Relaxed crystal structures

AgMg2GaTe4 (I-42m), relaxed in r2SCANh:
{"group": "I-42m", "cell": {"a": 6.434, "c": 12.417}, "sites": [["Ag", "2a", 0, 0, 0], ["Mg", "4d", 0, 0.5, 0.25], ["Ga", "2b", 0, 0, 0.5], ["Te", "8i", 0.2371, 0.2371, 0.379]]}

Ag2MgGeTe4 (I-42m), relaxed in r2SCAN+rVV10:
{"group": "I-42m", "cell": {"a": 6.314, "c": 12.623}, "sites": [["Ag", "4d", 0, 0.5, 0.25], ["Mg", "2a", 0, 0, 0], ["Ge", "2b", 0, 0, 0.5], ["Te", "8i", 0.2353, 0.2353, 0.3769]]}
